Relaxed structures: P21/c NdPO4(001) on I41/a HfGeO4(112)

1 cell of NdPO4(001) on 1 of HfGeO4(112), with [100] along [11-1]; the film is strained by −1.3% and −2.2% in the plane and +1.5% along its normal. The learned potential PET-MAD placed the film on the substrate, for up to three pairs of terminations. DFT then relaxed up to 6 Å on each side of the interface, with the rest of the substrate held and the rest of the film rigid, and the same atoms of each slab alone.

The interface (14 Ge, 14 Hf, 12 Nd, 104 O and 12 P atoms), relaxed in r2SCAN+rVV10:
156
Lattice="6.2493 0 0 0 6.8527 0 0 0 53.76" pbc="T T F"
O 2.695 5.784 6.913
O 4.712 3.279 7.182
O 2.474 1.771 7.355
O 5.192 0.227 7.537
Ge 4.273 1.759 7.904
O 0.428 4.764 7.892
Hf 4.267 5.142 7.958
Hf 1.325 6.735 8.024
Ge 1.375 3.243 8.104
O 0.533 1.866 8.765
O 2.748 3.931 8.928
O 3.033 6.616 9.184
O 4.401 2.028 9.7
O 0.507 6.568 10.047
O 4.696 4.81 10.061
O 0.866 3.599 10.679
Hf 6.183 1.688 10.84
Ge 3.097 0.02 10.913
Hf 3.118 3.423 10.902
Ge 6.217 5.102 10.887
O 2.163 1.508 11.084
O 2.57 5.347 11.634
O 4.657 0.341 11.674
O 4.883 3.101 12.008
O 0.089 5.466 12.618
O 0.308 1.386 12.953
O 2.402 3.226 12.998
O 2.761 0.2 13.545
Hf 4.984 0 13.745
Ge 1.86 1.713 13.745
Ge 4.984 3.426 13.745
Hf 1.86 5.139 13.745
O 4.083 4.939 13.945
O 4.442 1.913 14.492
O 0.287 3.753 14.537
O 0.506 6.526 14.872
O 1.967 2.04 15.484
O 2.187 4.813 15.819
O 4.281 6.652 15.864
O 4.639 3.627 16.41
Ge 0.614 0 16.61
Hf 3.738 1.713 16.61
Hf 0.614 3.426 16.61
Ge 3.738 5.139 16.61
O 5.962 1.513 16.81
O 2.165 0.327 17.402
O 0.071 5.34 17.357
O 2.385 3.099 17.737
O 3.846 5.466 18.349
O 4.065 1.386 18.684
O 6.16 3.226 18.729
O 0.269 0.2 19.276
Hf 2.492 0 19.476
Ge 5.617 1.713 19.476
Ge 2.492 3.426 19.476
Hf 5.617 5.139 19.476
O 1.591 4.939 19.676
O 1.949 1.913 20.223
O 4.044 3.753 20.268
O 4.263 6.526 20.603
O 5.726 2.037 21.214
O 5.939 4.794 21.543
O 1.78 6.655 21.578
O 2.161 3.624 22.158
Ge 4.375 0.015 22.332
Ge 1.244 5.133 22.295
Hf 1.254 1.712 22.361
Hf 4.375 3.412 22.363
O 3.466 1.514 22.537
O 5.907 0.347 23.14
O 3.844 5.362 23.106
O 6.122 3.07 23.494
O 1.328 5.465 24.002
O 1.582 1.397 24.445
O 3.702 3.196 24.598
Hf 3.06 5.186 25.145
Hf 6.243 0.037 25.209
O 3.993 0.289 25.173
Ge 0.036 3.443 25.23
Ge 3.035 1.771 25.395
O 5.398 4.976 25.403
O 1.595 3.723 26.006
O 5.837 1.978 26.147
O 1.643 6.411 26.247
O 3.542 4.802 27.151
O 3.314 1.934 27.288
O 5.415 6.512 27.618
Nd 1.428 5.289 28.211
P 4.553 5.352 28.155
O 5.535 4.237 28.521
Nd 5.71 1.881 28.585
O 1.557 0.728 28.661
P 2.562 1.855 28.656
O 1.733 3.086 29.021
O 3.646 5.753 29.312
O 3.634 1.685 29.733
O 5.86 0.101 30.296
O 5.933 2.783 30.946
O 1.476 5.374 30.892
P 0.613 6.56 31.383
Nd 3.785 6.602 31.529
O 1.621 0.816 31.737
O 4.032 4.236 31.773
Nd 1.845 3.178 32.014
P 5.023 3.116 32.12
O 4.13 1.962 32.639
O 5.965 6.218 32.568
O 5.979 3.446 33.28
O 2.022 5.085 33.561
O 3.872 6.569 34.2
O 2.034 2.319 34.273
P 2.979 5.427 34.709
Nd 6.139 5.381 34.849
O 0.138 0.897 35.074
O 3.968 4.324 35.084
Nd 4.214 1.953 35.309
P 1.125 2.001 35.452
O 2.07 5.741 35.889
O 0.23 3.141 35.959
O 2.082 1.66 36.6
O 4.376 0.019 36.877
O 6.224 5.386 37.521
O 4.389 2.786 37.59
P 5.331 6.53 38.026
Nd 2.244 6.576 38.168
O 0.072 0.781 38.399
O 2.49 4.206 38.392
Nd 0.318 3.15 38.629
P 3.48 3.104 38.769
O 4.422 6.218 39.206
O 2.587 1.962 39.277
O 4.436 3.446 39.918
O 0.479 5.085 40.199
O 2.329 6.569 40.837
O 0.491 2.319 40.91
P 1.446 5.411 41.336
Nd 4.59 5.354 41.547
O 4.879 0.859 41.668
O 2.41 4.278 41.694
Nd 2.7 1.925 42.022
P 5.857 1.951 42.091
O 4.977 3.098 42.65
O 0.581 5.721 42.551
O 0.547 1.543 43.226
O 3.055 6.783 43.579
O 2.746 2.803 44.362
O 4.849 5.29 44.413
P 3.906 6.446 44.831
Nd 0.872 6.511 44.874
O 4.879 0.725 45.196
Nd 5.057 3.05 45.328
O 0.992 4.191 45.581
P 1.994 3.001 45.71
O 1.04 1.822 46.007
O 2.976 6.125 45.964
O 3.111 3.188 46.723

The strained slab of P21/c NdPO4(001) alone (12 Nd, 48 O and 12 P atoms), relaxed in r2SCAN+rVV10:
72
Lattice="6.2493 0 0 0 6.8527 0 0 0 33.6" pbc="T T F"
O 3.382 5.294 6.996
O 3.606 2.318 7.631
O 5.472 6.684 7.677
P 4.515 5.51 7.991
O 5.535 4.33 8.146
O 1.635 0.936 8.418
Nd 1.454 5.479 8.356
Nd 5.666 2.004 8.75
P 2.644 2.052 8.752
O 1.704 3.229 9.137
O 3.749 5.723 9.332
O 3.492 1.729 10.015
O 5.96 0.186 10.359
O 1.533 5.444 10.916
O 5.94 2.86 10.993
P 0.665 6.607 11.474
Nd 3.826 6.623 11.552
O 1.663 0.834 11.892
O 4.052 4.264 11.878
Nd 1.899 3.187 12.051
P 5.043 3.14 12.2
O 6.007 6.221 12.626
O 4.171 1.966 12.698
O 6.02 3.449 13.338
O 2.063 5.088 13.619
O 2.076 2.323 14.331
O 3.914 6.572 14.258
P 3.02 5.43 14.767
Nd 6.18 5.385 14.907
O 0.18 0.9 15.132
O 4.009 4.327 15.142
Nd 4.255 1.957 15.367
P 1.167 2.004 15.51
O 2.111 5.744 15.947
O 0.271 3.144 16.017
O 2.124 1.663 16.658
O 4.417 0.022 16.935
O 4.43 2.789 17.648
O 0.015 5.389 17.579
P 5.372 6.533 18.084
Nd 2.285 6.579 18.226
O 2.531 4.209 18.45
O 0.113 0.784 18.457
Nd 0.36 3.153 18.687
P 3.521 3.107 18.827
O 2.628 1.966 19.335
O 4.463 6.221 19.264
O 4.477 3.449 19.976
O 0.52 5.088 20.256
O 2.37 6.572 20.895
O 0.532 2.323 20.968
P 1.487 5.414 21.394
Nd 4.631 5.358 21.605
O 4.921 0.863 21.726
O 2.451 4.281 21.753
Nd 2.742 1.928 22.08
P 5.898 1.955 22.149
O 0.622 5.725 22.609
O 5.018 3.101 22.708
O 0.588 1.546 23.285
O 3.097 6.786 23.637
O 2.787 2.806 24.42
O 4.89 5.293 24.471
P 3.947 6.449 24.889
Nd 0.913 6.514 24.933
O 4.921 0.728 25.254
Nd 5.098 3.053 25.386
O 1.033 4.194 25.639
P 2.035 3.004 25.768
O 3.018 6.128 26.022
O 1.081 1.826 26.065
O 3.152 3.192 26.781
